Relaxed structures: amorphous Bi58Ga19Hf18Ti5 oxide

A learned potential made each cell by melting and quenching, and DFT then relaxed it at 0 K.

A cell of the glass, with its volume free (Bi23Ga7Hf7O63Ti2), relaxed in r2SCAN+rVV10:
102
Lattice="11.8446 0 0 0 11.8446 0 0 0 11.8446" pbc="T T T"
O 11.794 9.472 0.317
Bi 10.044 10.78 0.447
O 4.549 2.191 0.575
Bi 2.541 5.622 0.671
O 2.21 0.433 0.838
O 10.039 6.765 0.968
Bi 6.273 0.586 1.226
Ga 0.285 3.727 1.284
O 5.651 5.939 1.274
O 1.048 7.258 1.306
Bi 8.183 7.891 1.396
O 11.04 2.379 1.599
Ga 3.195 1.718 1.712
Bi 7.3 4.602 1.805
O 8.325 11.691 1.787
Bi 1.376 10.231 1.904
O 2.068 3.211 1.988
O 9.649 9.255 2.117
O 6.796 2.421 2.231
O 11.349 11.33 2.154
O 0.284 4.951 2.693
Bi 11.196 6.941 2.805
Ga 4.935 6.074 2.969
Hf 11.695 1.28 3.07
O 8.284 6.142 3.121
O 4.16 1.139 3.205
O 7.187 9.32 3.204
O 3.122 5.792 3.311
O 1.603 0.208 3.494
O 6.051 4.727 3.617
O 4.728 7.776 3.63
Bi 8.78 10.69 3.62
O 0.825 9.091 3.698
Hf 1.874 4.269 3.899
Bi 5.945 2.513 4.232
O 10.271 1.069 4.374
O 0.942 2.485 4.417
Ga 6.13 8.596 4.486
O 3.467 3.304 4.646
O 7.394 0.61 4.741
Hf 2.833 1.267 4.818
O 8.077 3.316 4.765
O 10.374 5.678 4.87
Bi 2.724 7.479 4.881
Bi 8.269 5.516 5.2
Ga 8.818 1.729 5.324
O 1.379 5.65 5.336
Bi 0.39 10.444 5.292
O 5.292 9.792 5.624
O 6.849 7.426 5.74
O 10.427 9.444 5.955
O 4.665 1.024 6.065
Ga 11.564 5.526 6.246
O 2.376 11.724 6.179
O 3.882 6.764 6.47
Bi 6.219 11.417 6.547
Bi 11.801 1.958 6.617
O 1.153 8.964 6.656
O 2.331 2.39 6.86
Bi 3.779 4.168 6.995
O 9.448 1.755 7.058
O 11.731 3.951 7.145
Bi 5.56 7.809 7.466
O 11.05 6.638 7.58
Hf 11.115 8.55 7.614
Hf 3.395 0.85 7.845
O 4.748 11.151 8.19
O 4.462 2.606 8.414
O 8.06 4.528 8.433
O 2.451 5.07 8.455
O 5.261 5.737 8.509
Bi 2.383 9.506 8.568
O 1.827 11.594 8.707
O 0.08 1.854 8.767
Bi 7.662 2.479 8.788
O 9.722 9.397 8.794
O 7.447 7.575 8.86
O 7.093 10.541 9.111
O 0.51 8.84 9.244
Bi 10.387 0.535 9.322
Bi 0.791 3.88 9.435
Ga 3.59 6.117 9.582
Ti 8.146 9.112 9.553
O 4.398 7.857 9.793
Bi 6.944 5.558 9.868
Ti 5.605 11.356 10.02
O 3.975 0.695 10.074
O 9.254 2.11 10.103
O 2.205 2.442 10.311
O 6.352 3.453 10.333
Hf 4.422 2.785 10.505
Hf 1.873 0.397 10.701
O 3.848 4.72 10.822
O 2.232 6.953 10.804
O 2.55 10.142 10.793
O 6.551 0.799 10.898
O 11.726 0.298 10.978
Bi 11.827 7.561 11.236
O 8.564 9.009 11.325
O 5.377 10.211 11.371
Bi 3.858 8.728 11.636
O 0.743 4.705 11.674

A cell of the glass, with its volume free (Bi22Ga8Hf7O63Ti2), relaxed in r2SCAN+rVV10:
102
Lattice="11.7421 0 0 0 11.7421 0 0 0 11.7421" pbc="T T T"
Ga 1.971 4.526 0.063
O 3.315 7.783 0.129
O 2.913 2.926 0.246
O 4.739 1.086 0.341
O 3.626 5.266 0.426
Bi 7.501 8.202 0.454
O 11.464 6.987 0.68
Bi 11.361 9.138 0.735
Bi 9.815 5.587 0.894
Ti 4.676 6.727 0.872
Bi 3.317 9.67 1.044
O 7.354 0.467 1.218
O 0.723 4.378 1.43
Bi 11.402 2.491 1.503
O 5.439 8.424 1.637
O 5.66 3.187 1.802
Hf 5.6 1.074 2.228
O 1.354 1.317 2.173
O 8.104 6.695 2.176
O 1.219 8.558 2.256
O 5.094 5.897 2.57
O 4.965 10.958 2.556
Bi 3.7 3.919 2.752
Bi 8.64 0.007 3.037
Bi 0.52 6.472 3.023
O 2.559 6.157 3.112
O 7.769 9.829 3.107
O 4.002 1.7 3.402
O 11.101 3.187 3.529
Hf 5.848 9.449 3.503
Bi 7.062 5.706 3.692
O 6.949 0.985 3.866
O 3.671 8.786 3.856
Ga 1.87 9.203 3.889
Hf 2.154 1.04 4.107
O 1.05 10.849 4.129
Hf 4.021 6.771 4.347
O 2.151 3.194 4.49
O 6.02 7.465 4.476
O 4.402 4.741 4.833
O 0.8 8.01 4.851
O 9.632 0.102 5.036
Ti 0.184 3.345 5.044
O 0.333 5.279 5.1
O 5.822 10.338 5.293
Bi 10.987 10.254 5.319
O 0.764 1.483 5.521
O 3.204 11.711 5.51
O 8.656 5.846 5.669
Bi 5.666 0.586 5.936
Ga 3.211 3.836 5.933
O 3.025 7.058 6.005
O 10.438 3.205 6.119
Hf 1.051 6.655 6.404
Bi 8.801 7.879 6.547
Ga 9.375 4.571 6.786
O 3.815 2.434 6.94
Bi 4.383 9.139 6.901
Bi 9.32 1.415 7.043
O 2.021 4.786 7.009
O 10.947 7.42 7.125
O 11.712 10.967 7.118
Bi 1.887 0.267 7.23
O 7.424 0.281 7.288
O 8.116 3.257 7.362
O 6.679 8.674 7.531
O 2.505 9.92 7.899
O 5.133 10.932 7.938
O 9.21 9.909 7.979
O 10.466 4.693 8.374
O 8.597 6.843 8.36
O 1.253 2.523 8.492
O 1.447 6.892 8.452
Ga 3.116 2.697 8.615
Hf 7.293 10.412 8.641
Ga 2.291 5.304 8.806
O 4.272 7.935 8.815
Bi 6.314 7.119 9.11
O 9.833 2.132 9.233
O 3.72 4.292 9.317
Bi 10.603 6.816 9.291
Bi 10.617 10.8 9.301
Hf 11.541 3.201 9.636
Bi 8.416 3.759 9.641
O 3.443 1.203 9.652
Bi 2.415 8.689 9.71
Ga 4.581 11.498 9.663
O 6.33 11.623 10.036
O 6.947 8.852 10.114
O 1.09 4.804 10.211
O 8.709 11.164 10.242
O 10.903 8.952 10.273
O 3.754 10.251 10.698
O 7.359 2.405 10.903
O 10.167 4.049 11.081
Ga 7.581 0.599 11.16
O 0.462 1.984 11.151
O 8.868 6.7 11.161
Bi 5.109 3.15 11.444
O 6.11 6.612 11.505
Bi 2.33 0.92 11.733
O 1.292 10.076 11.691

A cell of the glass, with its volume free (Bi23Ga7Hf7O63Ti2), relaxed in r2SCAN+rVV10:
102
Lattice="11.5738 0 0 0 11.5738 0 0 0 11.5738" pbc="T T T"
Bi 7.933 8.244 0.04
Bi 6.46 3.544 0.218
O 3.458 6.537 0.2
O 6.043 7.207 0.159
O 11.127 8.366 0.249
O 11.32 5.232 0.256
O 8.537 2.257 0.675
O 5.154 10.222 0.675
O 5.604 1.674 0.757
O 8.817 6.513 0.782
O 2.415 3.374 1.006
Ga 10.619 6.754 1.117
Ga 3.54 4.916 1.27
O 10.007 11.365 1.333
Bi 4.973 8.325 1.887
O 3.115 0.158 1.955
Hf 5.176 0.214 2.051
O 7.122 8.441 2.128
Bi 11.36 9.958 2.053
Bi 0.635 3.755 2.189
O 7.309 0.14 2.353
Ti 8.176 1.798 2.39
O 5.004 4.59 2.379
O 2.108 5.452 2.36
Bi 7.082 5.696 2.82
O 11.293 6.866 2.841
O 9.666 8.925 2.809
O 0.577 1.574 2.971
O 6.947 2.972 3.071
O 5.347 10.029 3.362
O 9.477 1.782 3.571
Bi 7.77 9.86 3.595
O 3.018 2.996 3.73
O 4.996 1.244 3.818
O 5.687 7.037 3.754
Bi 2.406 1.036 3.863
Hf 4.951 3.366 4.08
O 8.651 6.338 4.206
O 11.304 10.815 4.305
Ga 10.895 1.067 4.419
Bi 2.079 6.146 4.365
Hf 10.198 7.538 4.373
O 0.685 4.516 4.475
O 6.721 4.857 4.964
O 3.928 5.104 5.088
Bi 7.121 1.344 5.406
O 9.093 8.972 5.402
Bi 4.41 10.256 5.371
O 9.353 3.731 5.458
O 0.487 1.82 5.735
Hf 5.51 6.427 5.73
O 0.108 8.359 5.724
Ti 8.51 5.262 5.863
O 5.477 2.633 6.018
O 4.632 8.236 6.037
O 6.306 10.937 6.037
O 9.703 0.421 6.056
O 10.294 6.189 6.084
Hf 10.612 10.129 6.123
Bi 11.321 3.895 6.296
O 1.572 6.012 6.67
O 7.254 6.797 6.758
Ga 0.102 7.025 7.06
O 7.759 1.772 7.413
Ga 0.705 1.037 7.489
Bi 3.115 4.468 7.456
O 4.961 5.517 7.483
O 3.695 10.374 7.576
O 0.306 10.808 7.617
O 8.652 4.869 7.774
Bi 7.329 9.362 7.819
O 9.359 10.114 7.832
O 2.356 1.587 7.96
Bi 3.171 8.351 8.04
Hf 9.21 0.623 8.099
Bi 6.424 3.514 8.14
Bi 4.282 0.748 8.336
O 10.821 1.938 8.292
Ga 7.745 6.28 8.539
O 4.347 3.073 8.815
O 11.559 7.336 8.839
O 7.27 11.194 8.962
O 3.075 5.955 9.144
O 4.876 8.081 9.236
O 8.145 7.873 9.329
O 1.065 4.299 9.603
O 6.606 5.359 9.713
Bi 11.418 9.447 9.78
O 1.978 8.979 9.876
O 6.925 2.346 10.026
O 9.538 0.513 10.17
Bi 10.674 3.743 10.227
Hf 4.854 6.324 10.233
O 3.564 0.465 10.349
Bi 2.721 2.76 10.536
Bi 1.41 6.4 10.499
Bi 7.465 0.449 10.985
O 4.442 4.258 11.161
O 0.665 11.083 11.196
Ga 10.822 0.709 11.534
O 0.023 2.361 11.487
Bi 2.841 10.468 11.534

A cell of the glass, with its volume free (Bi22Ga8Hf7O63Ti2), relaxed in r2SCAN+rVV10:
102
Lattice="11.6566 0 0 0 11.6566 0 0 0 11.6566" pbc="T T T"
O 0.474 3.06 0.025
Bi 7.566 7.132 0.008
O 7.869 9.56 0.244
O 5.723 5.885 0.309
Bi 11.487 0.943 0.674
O 8.774 1.756 0.693
O 3.387 0.214 0.993
O 6.095 3.311 1.149
O 11.048 5.861 1.172
O 0.75 10.619 1.523
Hf 4.491 1.899 1.646
O 3.11 6.102 1.676
Ga 7.569 2.414 1.904
Bi 8.459 10.777 1.966
O 7.277 7.249 2.171
O 6.354 1.033 2.321
O 1.043 1.508 2.38
O 3.645 3.521 2.401
Bi 4.968 5.323 2.573
Hf 2.241 11.478 2.737
Bi 0.323 8.708 2.756
Bi 8.772 5.667 2.949
O 9.463 9.131 2.91
O 8.509 3.377 3.145
O 6.714 10.193 3.051
Ga 6.429 8.418 3.295
O 2.372 9.502 3.349
O 3.872 0.83 3.351
Bi 1.875 4.679 3.381
O 4.763 7.697 3.421
O 10.286 0.342 3.653
O 1.375 7.013 4.011
O 7.1 5.339 4.246
Bi 5.754 0.316 4.352
Bi 0.197 1.768 4.409
O 5.616 2.609 4.478
O 3.662 5.175 4.517
O 9.923 6.628 4.49
O 1.489 0.103 4.746
O 2.193 2.85 4.66
Bi 3.104 8.089 4.791
O 11.369 8.88 4.77
O 7.739 1.084 4.917
O 7.343 8.064 4.883
Hf 9.264 8.635 4.879
Ga 9.348 0.314 5.226
Bi 7.502 3.266 5.24
O 0.879 5.033 5.534
Hf 3.905 3.242 5.582
Hf 11.639 6.885 5.687
Bi 6.084 6.456 5.821
O 9.042 10.32 5.96
O 10.391 1.128 6.545
O 4.087 1.359 6.467
O 5.527 4.264 6.519
O 3.825 10.042 6.544
O 1.301 7.958 6.834
O 9.972 7.998 6.815
Bi 2.434 11.63 6.883
O 2.821 3.905 7.219
O 10.935 5.599 7.242
O 7.555 5.777 7.248
Ti 1.02 4.569 7.364
O 6.046 8.108 7.501
O 7.421 2.524 7.677
Bi 10.298 9.943 7.792
Bi 9.876 2.73 7.881
Ga 4.622 9.162 8.004
Ga 6.631 4.156 8.133
O 0.394 3.057 8.172
Bi 3.805 5.642 8.318
Bi 5.513 1.177 8.389
O 1.651 5.91 8.475
Ga 10.148 6.695 8.461
Ga 7.006 7.049 8.687
Ti 1.568 8.157 8.656
O 3.484 7.914 8.809
O 1.721 9.965 8.781
O 8.511 10.014 8.861
O 5.08 3.18 9.024
O 11.265 8.155 9.076
O 3.352 0.814 9.173
O 6.053 5.531 9.335
O 5.198 10.387 9.258
O 8.672 7.084 9.444
O 9.777 1.698 9.692
Bi 2.238 2.652 10.126
O 10.931 5.726 10.094
Hf 7.069 10.157 10.115
O 6.912 0.526 10.321
O 6.343 8.159 10.275
O 7.428 3.552 10.359
O 3.609 5.173 10.429
Ga 8.17 1.871 10.59
Bi 2.886 10.913 10.616
O 1.317 0.727 10.778
O 1.619 7.67 10.77
Hf 5.528 4.062 10.919
Bi 11.245 7.498 11.288
O 4.049 2.602 11.41
Bi 3.652 7.051 11.529
Bi 10.408 4.271 11.567

A cell of the glass, with its volume free (Bi23Ga7Hf7O63Ti2), relaxed in r2SCAN+rVV10:
102
Lattice="11.6219 0 0 0 11.6219 0 0 0 11.6219" pbc="T T T"
O 9.808 2.533 0.058
O 4.872 5.261 0.087
O 6.922 1.107 0.188
O 11.602 7.693 0.243
O 5.178 10.301 0.247
O 2.434 11.49 0.317
O 2.933 7.774 0.542
O 0.945 2.641 0.576
O 4.028 2.061 0.852
O 10.643 5.111 0.865
Bi 9.699 0.101 0.991
Bi 1.173 9.449 0.959
O 8.227 9.822 0.959
O 10.718 9.848 1.121
O 5.999 7.815 1.245
O 9.097 7.291 1.511
O 7.694 3.41 1.678
Hf 8.739 5.328 1.779
Bi 2.197 1.387 1.882
Bi 1.952 6.412 1.905
Bi 4.397 9.095 1.889
O 2.846 4.49 2.067
O 11.38 0.793 2.197
Bi 6.58 1.523 2.203
Bi 10.979 2.966 2.265
Bi 5.19 4.961 2.525
Bi 7.617 8.548 2.616
O 4.005 6.769 2.828
O 8.474 0.727 2.869
O 5.891 10.27 3.017
O 7.266 6.008 3.053
O 9.733 4.93 3.582
O 0.969 3.018 3.667
O 3.905 2.872 3.929
Ga 2.443 4.039 3.914
Bi 10.638 6.547 4.599
O 5.923 7.961 4.619
O 5.338 5.342 4.729
O 3.234 8.548 4.705
O 2.34 5.673 4.791
Ga 4.151 6.92 4.84
O 8.002 9.792 4.828
Ga 6.015 9.892 4.818
Ga 7.036 6.495 4.933
Bi 8.704 0.253 5.076
O 6.569 0.335 5.202
Bi 7.33 3.516 5.166
O 8.784 7.401 5.201
Ga 4.247 2.482 5.65
O 8.767 2.342 6.205
O 7.587 5.278 6.283
O 11.087 5.515 6.384
O 1.039 7.931 6.422
Bi 2.595 9.603 6.377
O 5.049 9.958 6.426
O 5.858 2.83 6.477
Ti 8.456 8.979 6.514
O 3.777 0.937 6.574
O 3.13 3.582 6.765
O 4.396 6.758 6.812
Bi 1.585 5.84 6.927
O 8.167 10.773 7.206
O 7.097 8.142 7.267
Bi 5.906 0.116 7.352
O 9.981 8.647 7.463
Bi 10.079 3.411 7.666
Bi 4.893 4.846 7.824
Ga 0.106 8.377 8
Hf 2.846 1.996 8.135
Hf 5.2 8.24 8.215
O 3.156 8.591 8.23
O 0.56 10.183 8.205
Bi 8.445 6.365 8.459
Bi 10.185 11.248 8.596
O 1.045 2.401 8.746
O 8.491 4.241 8.8
O 5.704 10.056 8.91
O 6.324 6.325 9.021
O 2.913 0.193 9.101
O 9.833 1.852 9.137
O 0.803 7.042 9.059
O 3.289 5.555 9.244
O 4.178 2.762 9.346
Ga 1.467 10.917 9.719
O 11.256 4.351 9.867
Hf 2.614 7.425 10.101
O 4.652 7.8 10.147
O 9.881 6.819 10.226
O 9.561 10.033 10.176
O 0.025 0.299 10.337
Hf 11.457 2.378 10.419
O 1.689 9.308 10.533
O 7.607 8.164 10.595
Bi 7.082 10.288 10.685
Ti 11.335 5.862 10.927
Bi 4.35 0.512 10.956
Bi 7.867 3.15 10.989
Bi 3.206 4.098 11.036
Hf 6.165 6.737 11.108
O 1.67 5.793 11.35
Hf 9.659 8.445 11.525
O 7.684 5.393 11.573

A cell of the glass, with its volume free (Bi23Ga7Hf7O63Ti2), relaxed in r2SCAN+rVV10:
102
Lattice="11.692 0 0 0 11.692 0 0 0 11.692" pbc="T T T"
O 0.847 9.632 0.099
O 5.246 3.201 0.26
Bi 5.27 10.215 0.288
O 7.446 10.858 0.532
Ti 8.424 9.294 0.603
O 11.038 5.476 0.722
O 2.832 1.509 0.783
Ga 9.593 4.146 0.803
Ga 3.259 6.459 0.864
O 6.766 8.342 0.926
Hf 1.827 11.49 0.855
O 10.064 10.306 0.991
Bi 6.768 6.194 1.1
O 9.339 7.705 1.432
Bi 10.369 1.053 1.509
O 7.9 3.505 1.503
O 5.941 1.238 1.899
O 4.745 6.229 1.938
O 1.759 6.81 1.879
Bi 4.183 2.532 2.04
Bi 11.666 8.609 1.973
O 1.676 10.04 2.383
O 0.56 0.617 2.458
O 10.314 3.313 2.459
O 4.182 10.941 2.575
Bi 0.543 5.151 2.704
O 8.994 0.876 3.314
O 2.64 4.408 3.399
Bi 6.251 11.283 3.361
Bi 8.419 3.145 3.524
Bi 3.38 9.175 3.524
O 11.377 6.817 3.785
O 11.039 9.723 3.8
Ga 0.723 11.042 3.861
O 8.598 5.425 3.96
O 5.852 4.038 4.189
Bi 4.47 5.775 4.168
Bi 9.399 7.423 4.163
O 5.147 9.731 4.68
O 3.578 1.981 4.842
O 2.188 10.349 4.883
Bi 9.383 11.194 4.94
O 5.958 0.822 5.038
Ga 2.46 3.42 4.965
O 6.32 6.848 5.027
O 11.449 0.221 5.239
O 0.72 3.406 5.423
Ga 7.604 5.654 5.565
Bi 3.828 0.02 5.969
Bi 5.482 2.906 5.973
O 3.682 4.435 6.048
O 3.87 7.462 5.982
O 7.596 9.214 6.056
Hf 5.666 8.497 6.216
O 8.996 6.773 6.287
O 9.127 1.042 6.435
Bi 11.615 1.943 6.693
O 7.259 4.282 6.693
Bi 0.576 9.828 7.021
O 1.78 0.783 7.121
Bi 2.83 6.146 7.326
O 0.317 7.706 7.433
O 4.827 9.978 7.366
O 10.158 10.204 7.463
Bi 8.492 8.397 7.775
Ga 9.07 0.057 7.958
O 4.438 0.865 8.038
O 6.318 7.615 8.047
O 7.524 10.935 8.406
O 9.47 3.283 8.508
O 4.429 5.595 8.689
Bi 7.959 4.664 8.775
Hf 5.653 11.072 8.826
Ti 0.001 6.664 8.867
O 3.094 7.895 8.863
O 1.085 5.214 9.049
O 0.53 2.36 9.144
O 1.158 10.177 9.058
Bi 2.49 0.995 9.182
O 9.974 6.355 9.254
O 9.796 0.602 9.551
O 3.13 3.085 9.6
O 6.454 3.329 9.611
Hf 4.961 7.442 9.598
Ga 10.433 2.323 9.711
O 5.511 9.382 9.983
Hf 4.726 4.214 10.229
O 0.285 7.571 10.437
Hf 2.143 8.915 10.404
Bi 10.898 10.499 10.504
O 5.487 0.351 10.657
Bi 1.372 3.853 10.668
O 8.991 8.622 10.697
O 5.767 6.027 10.858
O 3.07 10.602 11.09
Hf 9.98 6.853 11.297
O 0.319 0.458 11.4
O 10.33 2.827 11.446
O 3.158 4.991 11.449
O 8.599 5.413 11.363
O 3.647 7.887 11.411
Bi 6.867 1.77 11.632
